Relaxed crystal structures

TiGeNbTe4 (R3m), relaxed in r2SCAN+rVV10:
{"group": "R3m", "cell": {"a": 3.806, "c": 44.737}, "sites": [["Ti", "3a", 0, 0, 0], ["Ge", "3a", 0, 0, 0.1862], ["Nb", "3a", 0, 0, 0.4877], ["Te", "3a", 0, 0, 0.114], ["Te", "3a", 0, 0, 0.2953], ["Te", "3a", 0, 0, 0.5566], ["Te", "3a", 0, 0, 0.7043]]}

TiGeNbTe4 (P21/c), relaxed in r2SCAN+rVV10:
{"group": "P2_1/c", "cell": {"a": 6.524, "b": 7.973, "c": 14.927, "beta": 107.77}, "sites": [["Nb", "4e", 0.6438, 0.2848, 0.2496], ["Ti", "4e", 0.8575, 0.9627, 0.2505], ["Ge", "4e", 0.2514, 0.1241, 0.2506], ["Te", "4e", 0.0584, 0.2436, 0.3806], ["Te", "4e", 0.8771, 0.2406, 0.1196], ["Te", "4e", 0.6303, 0.0102, 0.3816], ["Te", "4e", 0.4466, 0.0095, 0.1194]]}

TiGeNbTe4 (Cm), relaxed in r2SCAN+rVV10:
{"group": "Cm", "cell": {"a": 27.767, "b": 3.847, "c": 6.744, "beta": 91.57}, "sites": [["Ti", "2a", 0, 0, 0], ["Ti", "2a", 0.4968, 0, 0.5974], ["Ge", "2a", 0.1368, 0, 0.7004], ["Ge", "2a", 0.6263, 0, 0.276], ["Nb", "2a", 0.2668, 0, 0.3699], ["Nb", "2a", 0.7626, 0, 0.0127], ["Te", "2a", 0.0568, 0, 0.3874], ["Te", "2a", 0.1906, 0, 0.0862], ["Te", "2a", 0.3122, 0, 0.7786], ["Te", "2a", 0.4517, 0, 0.2097], ["Te", "2a", 0.5708, 0, 0.8933], ["Te", "2a", 0.7106, 0, 0.6055], ["Te", "2a", 0.836, 0, 0.2943], ["Te", "2a", 0.9327, 0, 0.7054]]}

TiGeNbTe4 (P-1), relaxed in r2SCAN+rVV10:
{"group": "P-1", "cell": {"a": 6.518, "b": 7.965, "c": 7.444, "alpha": 105.66, "beta": 97.57, "gamma": 90.67}, "sites": [["Nb", "2i", 0.8936, 0.1604, 0.0006], ["Ti", "2i", 0.3981, 0.3386, 0.0011], ["Ge", "1d", 0.5, 0, 0], ["Ge", "1c", 0, 0.5, 0], ["Te", "2i", 0.2558, 0.1824, 0.2617], ["Te", "2i", 0.8245, 0.9485, 0.2612], ["Te", "2i", 0.7564, 0.4525, 0.2637], ["Te", "2i", 0.3257, 0.6829, 0.2635]]}

TiGeNbTe4 (P-1), relaxed in r2SCAN+rVV10:
{"group": "P-1", "cell": {"a": 6.491, "b": 7.99, "c": 14.875, "alpha": 105.59, "beta": 97.46, "gamma": 89.91}, "sites": [["Nb", "2i", 0.8942, 0.1595, 0.0002], ["Nb", "2i", 0.3938, 0.3408, 0.0003], ["Ti", "2i", 0.8945, 0.1641, 0.5005], ["Ti", "2i", 0.3935, 0.3358, 0.5007], ["Ge", "1d", 0.5, 0, 0], ["Ge", "1c", 0, 0.5, 0], ["Ge", "1f", 0.5, 0, 0.5], ["Ge", "1g", 0, 0.5, 0.5], ["Te", "2i", 0.2537, 0.1801, 0.1329], ["Te", "2i", 0.825, 0.9513, 0.1326], ["Te", "2i", 0.7538, 0.4523, 0.1329], ["Te", "2i", 0.3258, 0.6821, 0.1328], ["Te", "2i", 0.254, 0.1808, 0.6299], ["Te", "2i", 0.8225, 0.9471, 0.6294], ["Te", "2i", 0.7535, 0.4479, 0.6299], ["Te", "2i", 0.3243, 0.6836, 0.6296]]}

TiGeNbTe4 (Pm), relaxed in r2SCAN+rVV10:
{"group": "Pm", "cell": {"a": 6.965, "b": 3.61, "c": 7.578, "beta": 107.46}, "sites": [["Nb", "1a", 0.21, 0, 0], ["Ti", "1a", 0.798, 0, 0], ["Ge", "1b", 0.5097, 0.5, -0.0003], ["Te", "1b", 0.0862, 0.5, 0.24], ["Te", "1b", 0.9298, 0.5, 0.7599], ["Te", "1a", 0.601, 0, 0.2918], ["Te", "1a", 0.4094, 0, 0.708]]}

TiGeNbTe4 (Cm), relaxed in r2SCAN+rVV10:
{"group": "Im", "cell": {"a": 6.761, "b": 3.796, "c": 14.286, "beta": 94.14}, "sites": [["Ge", "2a", 0.015, 0, 0.005], ["Nb", "2a", 0.9617, 0, 0.2652], ["Ti", "2a", 0.0796, 0, 0.7523], ["Te", "2a", 0.3655, 0, 0.3598], ["Te", "2a", 0.6776, 0, 0.6568], ["Te", "2a", 0.373, 0, 0.8969], ["Te", "2a", 0.6701, 0, 0.1219]]}

TiGeNbTe4 (P1), relaxed in r2SCAN+rVV10:
{"group": "P1", "cell": {"a": 6.519, "b": 7.979, "c": 7.441, "alpha": 105.55, "beta": 97.51, "gamma": 89.99}, "sites": [["Nb", "1a", 0.894, 0.16, 0], ["Nb", "1a", 0.3937, 0.3421, 0.0002], ["Ti", "1a", 0.1062, 0.838, -0.0011], ["Ti", "1a", 0.6062, 0.6633, -0.0015], ["Ge", "1a", 0.4965, -0.0017, -0.0004], ["Ge", "1a", -0.0033, 0.5037, -0.0006], ["Te", "1a", 0.2536, 0.1826, 0.2626], ["Te", "1a", 0.8225, 0.9505, 0.26], ["Te", "1a", 0.7539, 0.4503, 0.2624], ["Te", "1a", 0.3237, 0.6822, 0.2604], ["Te", "1a", 0.7457, 0.8217, 0.7386], ["Te", "1a", 0.1752, 0.0526, 0.7373], ["Te", "1a", 0.2453, 0.5502, 0.7379], ["Te", "1a", 0.6743, 0.3171, 0.7365]]}

TiGeNbTe4 (P-1), relaxed in r2SCAN+rVV10:
{"group": "P-1", "cell": {"a": 6.518, "b": 7.965, "c": 8.438, "alpha": 117.59, "beta": 105.01, "gamma": 90.72}, "sites": [["Nb", "2i", 0.8928, 0.1594, -0.0011], ["Ti", "2i", 0.3974, 0.3376, -0.0018], ["Ge", "1d", 0.5, 0, 0], ["Ge", "1c", 0, 0.5, 0], ["Te", "2i", 0.3038, 0.2472, 0.2587], ["Te", "2i", 0.8737, 0.0124, 0.2612], ["Te", "2i", 0.8044, 0.5124, 0.2608], ["Te", "2i", 0.374, 0.7451, 0.2633]]}

TiGeNbTe4 (P-1), relaxed in r2SCAN+rVV10:
{"group": "P-1", "cell": {"a": 9.197, "b": 9.333, "c": 10.297, "alpha": 64.7, "beta": 77.74, "gamma": 67.49}, "sites": [["Ti", "2i", 0.0315, 0.4698, 0.3677], ["Ti", "2i", 0.132, 0.3671, 0.9708], ["Ge", "2i", 0.2451, 0.2548, 0.7477], ["Ge", "2i", 0.251, 0.2494, 0.2505], ["Nb", "2i", 0.3671, 0.1334, 0.5263], ["Nb", "2i", 0.4738, 0.0254, 0.134], ["Te", "2i", 0.0464, 0.1897, 0.6273], ["Te", "2i", 0.0641, 0.6954, 0.7551], ["Te", "2i", 0.1718, 0.5889, 0.0889], ["Te", "2i", 0.216, 0.0221, 0.0282], ["Te", "2i", 0.2854, 0.4788, 0.4714], ["Te", "2i", 0.3323, 0.9027, 0.4151], ["Te", "2i", 0.4267, 0.8086, 0.7434], ["Te", "2i", 0.4524, 0.309, 0.8736]]}
